Relaxed surfaces of Cs2CdSnTe4 (C2/c)

Miller indices refer to the conventional cell with roughly a = 12.5 Å, b = 12.4 Å, c = 17.8 Å, beta = 101.2°. A slab's termination, or an adsorbate's site, needn't be the most stable one. Unless it was free, the lattice is the bulk crystal's, which may come from another functional.

A (10-1) slab (8 Cd, 16 Cs, 8 Sn and 32 Te atoms), relaxed in r2SCAN+rVV10:
64
Lattice="12.3903 0 0 0 20.0899 0 0 0 27.483" pbc="T T F"
Te 10.409 4.888 8.033
Te 8.176 14.933 8.033
Cd 8.955 6.833 9.349
Cd 9.631 16.878 9.349
Te 10.013 9.408 9.558
Te 8.572 19.453 9.558
Cs 7.518 2.955 9.653
Cs 11.067 13 9.653
Cs 3.538 9.074 9.882
Cs 2.657 19.119 9.882
Te 1.398 2.551 10.116
Te 4.798 12.596 10.116
Sn 11.783 4.326 10.34
Sn 6.802 14.371 10.34
Te 6.548 6.556 10.641
Te 12.037 16.601 10.641
Te 0.9 6.576 11.141
Te 5.295 16.621 11.141
Sn 11.518 8.661 11.714
Sn 7.067 18.706 11.714
Te 5.445 0.775 12.287
Te 0.75 10.82 12.287
Cs 11.741 0.147 12.442
Cs 3.995 4.312 12.413
Cs 6.845 10.192 12.442
Cs 2.201 14.357 12.413
Te 10.106 3.757 12.466
Te 8.48 13.802 12.466
Cd 8.293 5.966 12.769
Cd 10.292 16.011 12.769
Te 3.709 7.911 13.64
Te 2.486 17.956 13.64
Te 9.904 8.059 13.843
Te 8.682 18.104 13.843
Cd 2.098 10.004 14.714
Cd 4.097 20.049 14.714
Te 2.284 2.167 15.017
Cs 0.65 5.777 15.041
Te 3.911 12.212 15.017
Cs 5.546 15.822 15.041
Cs 8.396 1.612 15.07
Cs 10.19 11.657 15.07
Te 6.945 5.15 15.196
Te 11.64 15.195 15.196
Sn 5.323 7.309 15.769
Sn 0.872 17.354 15.769
Te 7.095 9.394 16.342
Te 11.49 19.439 16.342
Te 0.353 9.414 16.842
Te 5.842 19.459 16.842
Sn 0.607 1.598 17.143
Sn 5.588 11.643 17.143
Te 10.993 3.374 17.367
Te 7.593 13.419 17.367
Cs 9.733 6.895 17.601
Cs 8.852 16.94 17.601
Cs 4.872 2.97 17.83
Cs 1.323 13.015 17.83
Te 3.818 6.562 17.924
Te 2.377 16.607 17.924
Cd 2.76 9.137 18.134
Cd 3.435 19.182 18.134
Te 1.981 1.037 19.45
Te 4.214 11.082 19.45

A (10-1) slab (8 Cd, 16 Cs, 8 Sn and 32 Te atoms), relaxed in r2SCAN+rVV10 with the first 24 atoms held:
64
Lattice="12.3903 0 0 0 20.0899 0 0 0 27.483" pbc="T T F"
Te 11.24 3.564 11.954
Te 7.345 13.609 11.954
Cs 10.199 7.197 12.226
Cs 8.386 17.242 12.226
Cs 5.445 3.002 12.55
Cs 0.75 13.047 12.55
Te 4.073 6.685 12.675
Te 2.122 16.73 12.675
Cd 2.347 8.952 12.972
Cd 3.848 18.997 12.972
Te 8.446 0.681 13.7
Te 10.14 10.726 13.7
Te 2.251 1.123 13.783
Te 3.944 11.168 13.783
Cd 10.043 2.897 14.511
Cd 8.543 12.942 14.511
Te 8.317 5.164 14.808
Te 10.268 15.209 14.808
Cs 6.945 8.847 14.933
Cs 11.64 18.892 14.933
Cs 2.191 4.653 15.257
Cs 4.004 14.698 15.257
Te 1.15 8.285 15.529
Te 5.045 18.33 15.529
Te 4.276 7.658 8.164
Te 9.71 16.037 8.859
Te 12.339 15.412 9.237
Te 2.054 2.117 9.334
Cd 2.874 9.671 9.433
Te 3.963 12.248 9.425
Cs 9.989 12.175 9.634
Cs 8.624 1.664 9.698
Cd 3.155 19.709 9.692
Cs 1.451 5.807 9.904
Cs 4.86 15.818 9.874
Te 7.595 5.272 10.203
Sn 1.177 17.739 10.255
Sn 5.7 7.157 10.455
Te 0.542 9.452 10.844
Te 5.632 19.442 10.794
Te 7.245 9.454 11.033
Te 11.367 19.357 11.01
Sn 0.599 1.486 11.588
Sn 5.516 11.582 11.581
Sn 6.794 0.318 15.895
Sn 11.711 10.312 15.902
Te 1.05 12.44 16.45
Te 5.172 2.537 16.473
Te 6.737 12.443 16.639
Te 11.828 2.452 16.689
Sn 11.895 14.737 17.028
Sn 7.372 4.155 17.228
Te 1.4 16.622 17.28
Cs 11.055 6.077 17.609
Cs 7.646 16.088 17.579
Cs 2.429 0.14 17.785
Cd 9.35 2.185 17.791
Cs 3.794 9.719 17.849
Cd 9.069 12.224 18.05
Te 10.158 9.647 18.058
Te 8.249 19.778 18.149
Te 6.144 6.482 18.246
Te 3.515 5.858 18.624
Te 10.471 14.236 19.319

A (001) slab (4 Cd, 8 Cs, 4 Sn and 16 Te atoms), relaxed in r2SCAN+rVV10:
32
Lattice="8.8042 0 0 -0.0856 8.8038 0 0 0 31.7247" pbc="T T F"
Te 4.377 7.326 8.126
Te -0.052 7.17 8.179
Cs 8.75 3.199 8.931
Cs 4.497 3.257 9.211
Sn 2.177 7.541 9.724
Cd 6.536 7.64 9.957
Te 2.103 1.045 11.212
Te 6.82 1.174 11.413
Te 2.067 5.308 11.468
Te 6.679 5.318 11.65
Cd 4.465 0.961 12.809
Sn 4.364 5.416 13.096
Cs -0.01 7.71 13.854
Cs 8.732 3.133 14.01
Te 3.948 3.171 14.623
Te 4.123 7.621 14.695
Te 0.335 5.401 17.03
Te 0.596 1.048 17.101
Cs 4.616 1.087 17.715
Cs 4.468 5.313 17.87
Sn 0.094 7.607 18.629
Cd 0.079 3.258 18.916
Te 6.583 7.705 20.075
Te 6.528 3.045 20.311
Te 2.391 7.715 20.256
Te 2.441 3.174 20.513
Cd 6.726 5.383 21.768
Sn 2.281 5.481 22.001
Cs 0.046 0.962 22.514
Cs 4.598 1.02 22.793
Te 4.51 5.853 23.546
Te 0.081 5.697 23.599

A (11-1) slab (8 Cd, 16 Cs, 8 Sn and 32 Te atoms), relaxed in r2SCAN+rVV10:
64
Lattice="8.8042 0 0 2.0446 18.9186 0 0 0 32.2017" pbc="T T F"
Cs 3.112 13.546 8.043
Te 7.069 12.964 8.184
Te 9.732 16.407 9.308
Te 5.19 16.644 9.359
Cs 3.19 4.261 9.854
Te 0.819 7.281 9.916
Sn 7.436 15.019 9.883
Cs 7.643 4.144 10.056
Te 5.566 7.249 10.34
Cd 3.111 8.596 10.449
Te 1.005 1.329 10.647
Te 5.422 1.388 10.839
Cs 7.647 10.519 11.104
Te 3.491 11.224 11.222
Cd 9.639 18.444 11.228
Sn 5.261 18.718 11.198
Cs 3.029 15.01 12.309
Te 7.256 14.128 12.502
Cd 0.997 6.807 12.675
Sn 5.38 6.624 13.014
Te 3.16 5.154 13.687
Te 7.629 5.266 13.843
Te 5.112 17.964 13.824
Sn 3.192 10.471 13.864
Te 9.839 17.89 13.929
Cd 7.506 16.47 14.065
Te 9.686 9.087 14.348
Te 5.488 8.956 14.531
Cs 0.935 2.08 14.68
Cs 5.473 1.93 14.845
Te 3.612 12.684 15.387
Cs 7.676 12.118 15.591
Cs 2.916 16.146 16.611
Te 6.98 15.581 16.815
Cs 3.074 7.416 17.356
Cs 7.612 7.266 17.522
Te 3.06 0.39 17.671
Te 7.665 0.258 17.854
Cd 3.086 11.794 18.137
Te 9.557 10.374 18.273
Sn 7.4 17.793 18.338
Te 0.919 4.08 18.358
Te 5.48 10.3 18.378
Te 5.387 4.191 18.514
Sn 3.168 2.721 19.187
Cd 7.551 2.539 19.526
Te 3.335 14.136 19.7
Cs 7.562 13.255 19.893
Sn 5.33 9.546 21.003
Cd 9.758 9.821 20.974
Te 7.1 17.04 20.979
Cs 2.945 17.745 21.098
Te 3.125 7.957 21.363
Te 7.543 8.016 21.554
Cd 5.437 0.749 21.753
Te 2.981 2.097 21.861
Cs 0.904 5.201 22.146
Te 7.728 2.064 22.286
Cs 5.357 5.085 22.347
Sn 3.155 13.245 22.319
Te 5.402 11.62 22.843
Te 9.664 11.857 22.893
Te 3.523 15.3 24.018
Cs 7.48 14.718 24.159

A (11-2) slab (8 Cd, 16 Cs, 8 Sn and 32 Te atoms), relaxed in r2SCAN+rVV10 with the first 24 atoms held:
64
Lattice="8.8042 0 0 1.9589 23.5221 0 0 0 30.5449" pbc="T T F"
Cd 7.604 2.071 12.303
Te 5.489 12.135 12.48
Sn 7.392 21.834 12.612
Te 3.192 8.323 13.057
Te 7.615 8.514 13.188
Cs 0.935 5.783 14.731
Te 3.088 2.621 14.779
Cd 3.082 16.03 14.813
Cs 2.996 22.751 14.835
Cs 5.475 5.71 14.908
Te 7.812 2.571 14.988
Te 3.348 18.853 15.219
Te 7.158 22.071 15.326
Cs 3.072 11.692 15.637
Te 9.54 14.83 15.557
Cd 5.465 1.371 15.732
Cs 7.51 18.173 15.709
Cs 7.612 11.619 15.814
Te 5.46 14.781 15.766
Te 0.932 8.888 17.356
Te 5.355 9.079 17.488
Sn 3.115 19.09 17.933
Te 3.058 5.266 18.065
Cd 9.748 15.33 18.242
Te 3.42 13.159 8.565
Te 0.818 9.017 8.814
Cd 3.117 10.438 8.801
Cs 7.633 12.295 8.973
Te 5.552 9.067 9.141
Cs 3.17 6.112 9.661
Cs 7.68 6.098 10.033
Te 1.025 3.348 10.95
Te 5.424 3.537 11.133
Sn 3.213 13.371 11.302
Te 5.143 23.037 11.384
Cs 2.959 19.71 11.482
Te 9.659 22.894 11.495
Cd 1.015 9.537 11.571
Sn 5.388 9.438 11.864
Te 7.006 19.261 11.866
Te 3.652 15.956 11.953
Sn 3.235 2.185 12.094
Te 9.697 12.276 12.288
Cs 7.622 15.656 12.463
Cs 0.925 1.746 18.082
Te 7.654 5.125 18.256
Sn 5.312 15.216 18.451
Te 4.895 1.446 18.592
Sn 3.159 7.963 18.681
Te 3.5 21.662 18.679
Cd 7.532 7.864 18.974
Te 9.652 18.03 19.05
Cs 7.547 21.214 19.063
Sn 5.335 4.03 19.243
Te 5.363 17.887 19.161
Te 3.123 13.864 19.411
Te 7.523 14.053 19.595
Cs 9.672 11.303 20.512
Cs 5.378 11.29 20.884
Te 2.995 8.335 21.404
Cs 0.914 5.107 21.572
Cd 5.43 6.963 21.744
Te 7.73 8.384 21.731
Te 5.127 4.242 21.98

A (100) slab (8 Cd, 16 Cs, 8 Sn and 32 Te atoms), relaxed in r2SCAN+rVV10 with the first 20 atoms held:
64
Lattice="12.3903 0 0 0 17.9468 0 0 0 29.164" pbc="T T F"
Cd 8.543 1.817 12.749
Cd 3.848 10.79 12.749
Sn 11.665 4.799 13.292
Sn 0.725 13.773 13.292
Cs 0.75 0.53 14.233
Cs 11.64 9.503 14.233
Te 3.944 2.77 14.414
Te 5.045 8.694 14.358
Te 8.446 11.744 14.414
Te 7.345 17.667 14.358
Te 10.14 3.068 14.75
Te 1.15 6.118 14.806
Te 2.251 12.041 14.75
Te 11.24 15.091 14.806
Cs 6.945 5.308 14.931
Cs 5.445 14.282 14.931
Sn 5.47 1.039 15.872
Sn 6.92 10.012 15.872
Cd 2.347 4.021 16.415
Cd 10.043 12.995 16.415
Te 10.331 3.544 8.133
Te 2.059 12.518 8.133
Te 1.54 0.811 8.376
Te 10.85 9.784 8.376
Cs 0.251 6.514 8.9
Cs 12.139 15.487 8.9
Sn 11.878 1.897 9.695
Sn 0.512 10.87 9.695
Cd 9.033 4.477 10.36
Cd 3.358 13.45 10.36
Cs 4.319 0.74 11.077
Cs 8.072 9.714 11.077
Te 10.379 0.183 11.272
Te 2.011 9.157 11.272
Te 0.984 3.468 11.522
Te 6.749 3.543 11.466
Te 11.406 12.441 11.522
Te 5.642 12.517 11.466
Te 10.156 6.619 11.903
Te 2.234 15.593 11.903
Cs 3.867 5.932 12.021
Cs 8.523 14.906 12.021
Cs 2.328 8.88 17.143
Cs 10.063 17.853 17.143
Te 8.429 8.192 17.261
Te 3.961 17.166 17.261
Te 7.179 2.371 17.642
Te 5.211 11.344 17.642
Te 0.554 2.295 17.698
Te 11.837 11.269 17.698
Te 4.184 5.655 17.892
Te 8.206 14.628 17.892
Cs 10.514 5.098 18.087
Cs 1.877 14.071 18.087
Cd 2.838 1.361 18.804
Cd 9.553 10.335 18.804
Sn 5.683 3.941 19.469
Sn 6.708 12.915 19.469
Cs 5.944 8.298 20.264
Cs 6.446 17.271 20.264
Te 7.735 5.027 20.788
Te 4.655 14.001 20.788
Te 4.136 2.294 21.032
Te 8.255 11.267 21.032

A (110) slab (8 Cd, 16 Cs, 8 Sn and 32 Te atoms), relaxed in r2SCAN+rVV10:
64
Lattice="8.8042 0 0 2.1302 17.82 0 0 0 33.1134" pbc="T T F"
Te 0.847 4.199 8.076
Te 5.684 3.86 8.382
Te 7.228 10.202 8.765
Cd 3.226 5.001 9.01
Cs 3.127 10.297 8.961
Cs 3.15 15.806 10.096
Cd 1.048 2.68 10.339
Cs 7.684 6.54 10.423
Cs 7.636 15.706 10.36
Sn 5.473 2.372 10.62
Te 3.222 0.819 10.891
Te 3.544 7.156 10.898
Te 7.721 0.845 11.099
Sn 7.57 11.216 11.212
Te 9.892 12.741 11.297
Te 5.276 12.89 11.477
Te 0.949 4.017 12.91
Te 5.591 3.859 13.006
Sn 3.268 5.437 13.026
Te 7.436 9.381 13.236
Cs 3.148 10.133 13.477
Cd 9.766 13.929 13.924
Te 3.158 15.835 13.943
Sn 5.358 14.172 14.001
Te 7.572 15.793 14.172
Cs 3.142 1.279 14.856
Cs 7.677 1.033 15.015
Cs 7.764 6.23 15.231
Te 3.686 6.824 15.366
Cd 7.622 10.864 15.669
Te 5.221 12.348 16.011
Te 9.967 12.22 16.052
Te 5.542 3.387 17.103
Te 0.796 3.516 17.061
Cd 3.141 4.872 17.444
Te 7.077 8.912 17.747
Cs 2.999 9.506 17.882
Cs 3.086 14.702 18.098
Cs 7.621 14.456 18.257
Te 5.321 17.763 18.941
Sn 5.405 1.564 19.112
Cd 0.997 1.807 19.189
Te 9.735 17.72 19.17
Cs 7.615 5.602 19.637
Te 3.327 6.355 19.877
Sn 7.495 10.299 20.087
Te 5.172 11.876 20.108
Te 9.814 11.718 20.203
Te 5.487 2.845 21.637
Te 0.871 2.995 21.816
Sn 3.193 4.52 21.901
Te 3.042 14.89 22.015
Te 7.219 8.58 22.215
Te 7.541 14.917 22.222
Sn 5.29 13.363 22.494
Cs 3.079 9.196 22.69
Cs 3.127 0.029 22.754
Cd 9.715 13.056 22.774
Cs 9.743 17.749 23.017
Cd 7.537 10.735 24.103
Cs 7.636 5.438 24.152
Te 3.535 5.534 24.349
Te 5.08 11.876 24.731
Te 9.916 11.537 25.038

A (021) slab (8 Cd, 16 Cs, 8 Sn and 32 Te atoms), relaxed in r2SCAN+rVV10 with the first 28 atoms held:
64
Lattice="12.5115 0 0 -3.2577 18.7478 0 0 0 29.994" pbc="T T F"
Te 0.92 5.895 12.606
Te -0.738 11.617 12.678
Te 5.235 11.947 12.794
Sn 11.719 3.914 13.392
Cs 6.82 18.35 13.446
Cs 2.265 14.242 13.534
Te 0.306 17.484 13.566
Te 8.675 14.89 13.688
Cd 6.999 9.939 13.783
Te 7.005 1.952 14.037
Te 5.063 7.847 14.319
Te 0.75 1.807 14.451
Cd 10.009 12.569 14.704
Cs 3.932 4.158 15.041
Cs -0.934 8.448 14.953
Cd 5.5 0.038 15.29
Te 2.249 10.799 15.543
Te 10.446 4.76 15.675
Te 8.504 10.654 15.957
Cd 8.51 2.667 16.211
Te 3.577 16.464 16.306
Te -0.566 13.87 16.428
Cs 5.431 13.004 16.549
Cs -2.525 17.112 16.46
Sn 3.791 8.692 16.602
Te 10.274 0.66 17.2
Te 3.736 0.989 17.316
Te 2.078 6.711 17.388
Te 0.833 4.045 7.985
Te -0.738 10.043 8.734
Cs 10.809 6.506 9.426
Cd -0.293 2.235 9.66
Te 8.355 12.698 9.683
Cd 1.916 4.365 10.445
Te -2.721 18.478 10.506
Sn 10.076 10.711 10.694
Cs -1.33 14.937 10.777
Te 5.273 15.803 10.91
Cs 3.159 18.709 10.902
Cs 2.296 9.663 11.335
Te 3.997 2.78 11.401
Te 10.07 3.032 11.365
Te 8.615 8.632 11.814
Sn 6.914 13.862 11.799
Sn 2.274 0.82 12.321
Cs 7.443 5.314 12.803
Cs 8.066 7.292 17.191
Sn 0.724 11.786 17.673
Te 6.895 3.975 18.18
Sn 5.338 17.492 18.195
Te 5.439 9.574 18.629
Te -0.999 9.826 18.593
Cs 0.702 2.944 18.659
Cs 9.093 12.645 19.092
Te 6.978 15.551 19.084
Cs 1.071 16.417 19.217
Sn 5.434 1.895 19.3
Cd 1.082 8.241 19.549
Te 2.461 12.876 19.488
Cd 3.291 10.371 20.334
Te 3.897 18.657 20.312
Cs 4.7 6.1 20.568
Te 3.736 2.563 21.26
Te 2.165 8.561 22.009
